Relaxed structures from a DFT study of one added water molecule (whole or as two hydroxyls) in amorphous In-Ga oxide (In:Ga = 1:1)

They can include metastable forms and reference structures, such as a clean host or a free molecule. Learned potentials proposed many of the starting structures, and made any amorphous part.

A periodic cell (Ga36H2In36O109), relaxed in r2SCAN:
183
Lattice="13.2129 0 0 0 13.2129 0 0 0 13.2129" pbc="T T T"
O 9.28 3.303 0.132
Ga 12.797 12.543 0.075
Ga 13.16 5.783 0.235
O 12.608 7.546 0.195
O 9.121 12.082 0.181
O 11.526 0.709 0.268
O 5.793 13.193 0.293
In 8.12 8.303 0.362
In 4.764 1.974 0.506
O 6.441 3.334 0.632
In 6.488 5.511 0.6
O 2.893 0.82 0.735
O 12.217 4.238 0.713
Ga 3.179 5.909 0.704
H 5.614 10.302 0.838
In 9.936 5.183 0.912
O 10.017 7.379 0.906
In 13.102 9.535 0.907
In 2.99 9.26 1.194
O 1.457 5.622 1.388
O 3.587 3.525 1.596
O 6.01 10.018 1.701
O 0.526 12.324 1.694
Ga 6.817 0.083 1.795
O 0.201 1.923 1.823
O 4.725 5.862 1.797
O 8.995 9.644 1.791
Ga 2.4 12.604 1.836
O 8.388 1.131 1.897
O 6.946 7.337 1.867
Ga 9.181 11.45 1.891
O 8.104 4.994 2.009
H 6.731 10.64 1.964
O 3.476 11.169 2.093
O 1.257 8.941 2.334
In 2.118 2.302 2.4
Ga 10.26 8.449 2.403
In 7.487 3.023 2.479
O 5.72 1.356 2.603
O 11.775 9.443 2.641
In 12 3.418 2.681
O 7.487 11.871 2.735
Ga 5.369 7.41 2.815
O 10.742 5.017 2.869
O 4.019 8.549 2.91
Ga 4.3 4.328 3.148
O 10.374 12.218 3.061
Ga 1.257 5.513 3.248
In 12.855 0.409 3.317
O 11.185 1.66 3.277
O 2.532 0.426 3.405
In 7.996 6.266 3.65
O 0.629 3.809 3.655
O 6.055 4.136 3.685
In 4.669 10.434 3.651
O 3.019 5.586 3.839
O 9.7 7.455 3.835
In 9.449 0.835 3.908
O 13.14 6.58 3.875
In 4.49 0.915 4.239
O 3.465 2.842 4.153
In 0.519 8.583 4.184
O 8.591 2.773 4.287
In 11.262 10.712 4.316
O 6.118 6.912 4.461
In 11.194 6.2 4.583
O 6.427 9.647 4.566
O 12.794 12.058 4.681
O 9.347 10.328 4.926
O 5.244 12.281 4.908
In 7.452 11.446 4.966
O 0.041 1.481 5.268
O 11.924 8.836 5.262
O 8.278 0.042 5.401
O 11.54 4.246 5.447
O 8.554 5.14 5.371
Ga 0.19 3.299 5.502
O 2.033 7.55 5.49
O 1.176 10.099 5.575
O 3.945 10.137 5.589
Ga 9.718 3.497 5.683
In 6.68 3.844 5.678
Ga 2.851 5.895 5.739
Ga 6.319 8.257 5.771
O 5.243 2.133 5.94
Ga 3.591 3.178 5.983
O 1.802 4.297 5.99
Ga 0.873 11.841 6.043
O 4.533 4.835 6.141
Ga 2.591 9.149 6.226
O 10.274 1.763 6.25
O 8.067 7.924 6.414
Ga 8.979 9.519 6.506
Ga 4.283 11.761 6.547
O 2.545 12.583 6.516
O 10.927 6.689 6.796
O 7.633 2.344 6.953
Ga 11.782 8.352 7.016
O 7.608 10.631 6.986
Ga 8.89 0.69 7.11
In 12.075 0.938 7.061
O 5.292 7.729 7.253
O 13.005 3.162 7.408
In 8.623 6.192 7.378
O 2.853 2.386 7.451
O 13.163 12.375 7.511
O 10.268 12.643 7.532
Ga 6.026 1.391 7.613
O 9.637 4.303 7.58
O 6.797 5.043 7.565
O 4.666 0.137 7.696
In 11.715 4.835 7.691
O 2.973 6.047 7.659
O 10.422 9.493 7.698
Ga 5.008 5.883 7.766
Ga 2.888 0.607 7.955
O 2.805 8.802 7.988
O 4.837 10.791 8.035
In 1.643 4.017 8.149
O 0.058 8.439 8.051
O 7.356 0.047 8.195
Ga 1.687 7.308 8.306
O 0.415 5.772 8.375
Ga 4.62 9.039 8.558
Ga 10.385 11.205 8.606
In 8.022 3.438 8.758
In 6.751 11.253 8.782
O 9.246 1.688 9.092
O 12.205 0.997 9.183
O 6.088 2.502 9.171
O 2.005 0.562 9.516
O 4.939 5.701 9.615
O 8.137 6.861 9.566
O 6.369 9.263 9.579
O 11.589 5.109 9.73
O 8.926 10.822 9.737
In 0.248 12.593 9.682
O 2.64 3.881 9.928
In 13.028 9.369 9.933
O 11.687 11.059 9.936
O 1.269 10.751 9.988
Ga 10.754 1.373 10.14
Ga 13.108 6.195 10.213
O 1.64 7.226 10.176
In 7.884 0.467 10.279
In 8.439 8.824 10.255
In 4.762 3.642 10.384
O 3.954 8.955 10.393
O 8.728 4.111 10.624
O 12.118 7.711 10.672
O 6.504 12.191 10.689
Ga 6.969 6.155 10.9
Ga 10.507 4.407 11.007
O 9.902 0.004 11.105
In 3.573 6.914 11.068
O 11.219 2.71 11.344
Ga 5.669 9.092 11.404
In 2.789 10.515 11.35
O 3.617 12.405 11.468
Ga 1.956 4.129 11.594
O 6.362 4.484 11.551
In 2.445 0.894 11.65
O 4.171 2.175 11.735
O 0.495 5.271 11.743
O 5.619 7.231 11.707
O 9.975 8.985 11.784
In 10.207 11.155 11.76
O 0.486 13.161 11.815
O 7.747 1.556 11.996
O 7.399 9.392 12.028
Ga 5.319 12.126 12.087
Ga 7.775 3.369 12.2
O 1.34 2.608 12.296
O 3.389 5.088 12.26
O 10.781 5.731 12.251
Ga 11.068 7.573 12.294
O 4.826 10.335 12.543
O 7.956 6.341 12.571
In 12.637 2.37 12.916
O 1.653 10.125 13.032
O 11.951 10.92 13.004
In 9.47 1.013 13.181
O 3.203 7.587 13.172

A periodic cell (Ga36H2In36O109), relaxed in HSE06:
183
Lattice="13.2129 0 0 0 13.2129 0 0 0 13.2129" pbc="T T T"
O 9.29 3.318 0.111
Ga 12.813 12.566 0.084
O 11.539 0.739 0.24
Ga 13.162 5.778 0.235
O 12.592 7.537 0.213
O 9.154 12.077 0.172
O 5.808 0.004 0.269
In 8.089 8.276 0.389
In 4.778 1.979 0.483
O 6.456 3.322 0.641
O 2.92 0.815 0.739
O 12.234 4.225 0.705
In 6.498 5.47 0.654
Ga 3.176 5.917 0.706
H 5.604 10.285 0.828
In 9.928 5.181 0.914
O 9.991 7.375 0.898
In 13.09 9.526 0.905
In 2.965 9.244 1.232
O 1.456 5.629 1.395
O 3.607 3.505 1.598
O 5.997 10.009 1.692
O 0.545 12.358 1.698
Ga 6.818 0.088 1.781
O 0.23 1.93 1.835
O 4.721 5.848 1.804
O 8.965 9.625 1.794
Ga 2.417 12.599 1.838
O 8.389 1.13 1.878
O 6.939 7.309 1.889
Ga 9.161 11.429 1.875
O 8.111 4.972 2.041
H 6.709 10.636 1.951
O 3.47 11.153 2.108
In 2.149 2.276 2.363
Ga 10.238 8.438 2.399
O 1.227 8.964 2.353
In 7.477 3.007 2.509
O 5.732 1.351 2.605
O 11.737 9.45 2.609
In 12.002 3.39 2.663
O 7.469 11.866 2.71
O 10.777 5.006 2.84
Ga 5.361 7.393 2.828
O 4.027 8.546 2.921
O 10.337 12.197 3.052
Ga 4.291 4.31 3.156
O 11.23 1.624 3.281
Ga 1.243 5.495 3.252
O 2.549 0.428 3.401
In 12.924 0.428 3.357
O 0.585 3.818 3.679
O 6.043 4.115 3.705
In 7.995 6.25 3.668
In 4.672 10.43 3.659
O 3.005 5.565 3.84
O 9.71 7.413 3.823
In 9.47 0.823 3.865
O 13.152 6.585 3.896
In 4.506 0.926 4.237
O 3.454 2.831 4.152
O 8.659 2.752 4.245
In 0.536 8.579 4.206
In 11.263 10.715 4.284
O 6.13 6.919 4.47
In 11.213 6.171 4.563
O 6.417 9.662 4.597
O 12.802 12.05 4.672
O 9.356 10.314 4.916
O 5.239 12.291 4.899
In 7.475 11.441 4.953
O 11.944 8.873 5.248
O 0.032 1.484 5.307
O 8.309 0.033 5.369
O 8.493 5.108 5.384
Ga 0.16 3.306 5.514
O 11.502 4.241 5.456
O 2.061 7.562 5.47
O 1.175 10.091 5.599
O 3.926 10.158 5.578
Ga 9.688 3.484 5.691
In 6.621 3.883 5.718
Ga 2.835 5.893 5.735
Ga 6.324 8.257 5.784
O 5.225 2.143 5.944
Ga 3.563 3.176 5.98
O 1.791 4.297 5.994
Ga 0.862 11.829 6.056
O 4.516 4.83 6.152
Ga 2.6 9.152 6.232
O 10.268 1.776 6.297
O 8.07 7.928 6.436
Ga 8.99 9.522 6.501
Ga 4.279 11.773 6.534
O 2.534 12.574 6.528
O 10.96 6.694 6.757
O 7.625 2.369 6.933
Ga 11.794 8.358 6.989
O 7.64 10.656 6.979
Ga 8.886 0.676 7.085
In 12.06 0.931 7.077
O 5.293 7.743 7.268
O 2.817 2.381 7.438
O 12.983 3.201 7.415
In 8.582 6.188 7.388
O 13.155 12.376 7.516
O 10.262 12.644 7.543
Ga 6.022 1.402 7.609
O 9.615 4.34 7.594
O 6.768 5.066 7.585
O 2.962 6.063 7.64
O 4.66 0.15 7.68
In 11.698 4.864 7.694
O 10.438 9.499 7.678
Ga 4.979 5.901 7.781
Ga 2.882 0.609 7.947
O 2.81 8.804 7.99
O 4.86 10.798 8.007
In 1.626 4.017 8.149
O 0.054 8.43 8.054
O 7.36 0.067 8.183
Ga 1.693 7.31 8.321
O 0.42 5.774 8.389
Ga 4.618 9.064 8.569
Ga 10.382 11.2 8.602
In 8.025 3.424 8.755
In 6.76 11.263 8.764
O 9.241 1.692 9.112
O 6.077 2.529 9.143
O 12.207 0.984 9.186
O 2.015 0.543 9.515
O 4.878 5.688 9.616
O 8.122 6.879 9.595
O 6.368 9.297 9.585
O 11.577 5.143 9.726
O 8.925 10.813 9.726
In 0.26 12.592 9.684
O 2.626 3.858 9.918
In 13.013 9.377 9.912
O 11.684 11.054 9.928
O 1.252 10.746 10.027
Ga 10.76 1.378 10.14
Ga 13.116 6.199 10.216
O 1.664 7.205 10.181
In 7.919 0.446 10.278
In 8.435 8.835 10.27
In 4.759 3.645 10.369
O 3.947 8.975 10.4
O 8.733 4.12 10.608
O 12.159 7.721 10.698
O 6.506 12.214 10.663
Ga 6.975 6.153 10.933
Ga 10.507 4.42 11
In 3.581 6.923 11.075
O 9.922 13.206 11.098
O 11.238 2.729 11.317
Ga 5.674 9.102 11.397
In 2.785 10.518 11.374
O 6.366 4.467 11.532
O 3.611 12.403 11.483
In 2.45 0.896 11.638
Ga 1.956 4.129 11.582
O 4.164 2.188 11.728
O 0.491 5.266 11.743
O 5.615 7.244 11.671
O 10.005 8.997 11.755
In 10.245 11.153 11.763
O 0.505 13.155 11.815
O 7.789 1.56 11.975
O 7.408 9.347 12.041
Ga 5.326 12.141 12.068
Ga 7.792 3.372 12.181
O 1.342 2.604 12.283
O 3.366 5.103 12.263
O 10.767 5.734 12.255
Ga 11.068 7.573 12.291
O 4.86 10.358 12.525
O 7.92 6.314 12.613
In 12.642 2.392 12.892
O 1.662 10.099 13.05
O 11.977 10.94 13.012
In 9.478 1.007 13.178
O 3.226 7.595 13.195

A periodic cell (Ga36In36O108), relaxed in r2SCAN:
180
Lattice="13.2129 0 0 0 13.2129 0 0 0 13.2129" pbc="T T T"
In 9.426 0.962 0.002
Ga 12.785 12.543 0.095
O 9.263 3.272 0.185
Ga 13.168 5.774 0.231
O 12.657 7.554 0.184
O 9.064 12.04 0.188
O 5.785 0.011 0.272
O 11.499 0.701 0.27
In 8.213 8.28 0.281
In 4.788 1.999 0.482
O 6.447 3.365 0.628
In 6.497 5.548 0.57
O 2.901 0.872 0.733
O 12.216 4.235 0.717
Ga 3.18 5.97 0.702
In 9.964 5.158 0.912
O 10.08 7.349 0.904
In 13.202 9.538 0.887
In 3.155 9.419 1.061
O 1.468 5.615 1.38
O 3.62 3.57 1.579
O 0.556 12.33 1.693
Ga 6.718 0.038 1.836
O 0.213 1.939 1.799
O 4.739 5.917 1.792
O 6.988 7.398 1.802
O 8.997 9.585 1.777
Ga 2.419 12.648 1.819
O 8.321 1.072 1.92
Ga 8.971 11.389 1.9
O 8.103 5.022 1.99
O 3.626 11.314 2.07
In 2.128 2.364 2.331
O 1.413 9.036 2.311
Ga 10.311 8.446 2.381
In 7.509 3.028 2.455
O 5.655 1.363 2.597
O 11.843 9.431 2.622
In 11.989 3.38 2.68
O 4.323 8.798 2.682
O 7.266 11.761 2.731
Ga 5.438 7.44 2.778
O 10.739 4.986 2.884
Ga 4.317 4.357 3.139
O 10.194 12.155 3.05
Ga 1.26 5.519 3.24
O 11.258 1.588 3.309
O 2.431 0.477 3.402
In 13.025 0.451 3.379
In 8.036 6.277 3.635
O 0.614 3.824 3.655
O 6.069 4.134 3.676
In 4.688 10.576 3.715
O 3.027 5.616 3.82
O 13.155 6.623 3.828
O 9.741 7.457 3.817
In 9.471 0.819 3.884
O 3.447 2.879 4.142
In 0.527 8.641 4.107
In 4.438 0.957 4.245
O 8.652 2.772 4.238
In 11.233 10.733 4.264
O 6.147 6.939 4.427
In 11.232 6.205 4.569
O 6.407 9.685 4.592
O 12.753 12.082 4.694
O 9.343 10.308 4.935
In 7.482 11.453 4.966
O 5.209 12.352 4.957
O 11.938 8.865 5.229
O 0.086 1.5 5.321
O 8.278 0.059 5.394
O 8.541 5.133 5.362
O 2.068 7.594 5.424
Ga 0.194 3.325 5.512
O 11.547 4.254 5.45
O 1.155 10.126 5.559
O 3.911 10.193 5.597
Ga 9.719 3.502 5.668
In 6.665 3.863 5.678
Ga 2.854 5.937 5.725
Ga 6.33 8.271 5.761
O 5.218 2.165 5.947
Ga 3.572 3.218 5.977
O 1.798 4.341 5.983
O 4.528 4.871 6.124
Ga 0.832 11.849 6.067
Ga 2.566 9.181 6.215
O 10.267 1.782 6.274
O 8.072 7.928 6.404
Ga 8.984 9.523 6.525
O 2.504 12.611 6.539
Ga 4.25 11.805 6.587
O 10.943 6.708 6.769
O 7.622 2.353 6.942
Ga 11.793 8.378 6.978
O 7.616 10.641 7
Ga 8.873 0.697 7.112
In 12.059 0.96 7.079
O 5.289 7.746 7.23
O 2.836 2.426 7.449
O 13.007 3.194 7.42
In 8.617 6.196 7.37
O 13.124 12.384 7.533
O 10.246 12.653 7.543
Ga 6.007 1.408 7.612
O 9.632 4.319 7.581
O 6.788 5.054 7.557
O 4.629 0.173 7.721
In 11.711 4.861 7.684
O 2.973 6.081 7.65
O 10.435 9.501 7.703
Ga 5.008 5.905 7.758
Ga 2.851 0.65 7.962
O 0.06 8.465 8.032
O 2.801 8.825 7.973
O 4.827 10.81 8.047
O 7.327 0.056 8.2
In 1.64 4.057 8.152
Ga 1.684 7.337 8.307
O 0.415 5.807 8.369
Ga 4.622 9.048 8.543
Ga 10.374 11.216 8.614
In 8.023 3.439 8.757
In 6.746 11.254 8.796
O 9.215 1.68 9.107
O 12.173 1.015 9.199
O 6.082 2.522 9.163
O 1.978 0.594 9.529
O 8.127 6.866 9.545
O 4.959 5.731 9.61
O 6.356 9.257 9.577
O 11.593 5.135 9.72
O 8.919 10.815 9.743
In 0.221 12.623 9.703
O 2.646 3.931 9.927
In 13.011 9.391 9.911
O 1.25 10.779 9.948
O 11.667 11.071 9.955
Ga 10.718 1.373 10.162
Ga 13.111 6.216 10.213
O 1.629 7.257 10.175
In 8.421 8.826 10.247
In 7.849 0.457 10.298
In 4.763 3.662 10.373
O 3.95 8.95 10.367
O 8.742 4.104 10.627
O 12.114 7.732 10.668
O 6.484 12.165 10.717
Ga 6.942 6.157 10.866
Ga 10.519 4.42 10.991
In 3.556 6.93 11.071
O 9.876 13.207 11.125
O 11.21 2.721 11.343
In 2.794 10.542 11.272
Ga 5.652 9.085 11.421
O 6.37 4.483 11.535
O 3.624 12.421 11.476
Ga 1.969 4.14 11.602
In 2.443 0.908 11.657
O 4.149 2.215 11.728
O 0.501 5.282 11.734
O 5.609 7.224 11.725
O 9.948 8.959 11.82
In 10.202 11.146 11.791
O 0.466 13.197 11.834
O 7.738 1.564 12.002
O 7.38 9.401 12.02
Ga 5.306 12.078 12.141
Ga 7.79 3.376 12.203
O 10.804 5.726 12.248
O 1.335 2.626 12.3
O 3.39 5.117 12.27
Ga 11.101 7.571 12.302
O 7.977 6.335 12.522
O 4.751 10.291 12.555
In 12.624 2.354 12.902
O 1.693 10.214 12.996
O 11.976 10.905 13.001
O 3.176 7.631 13.151
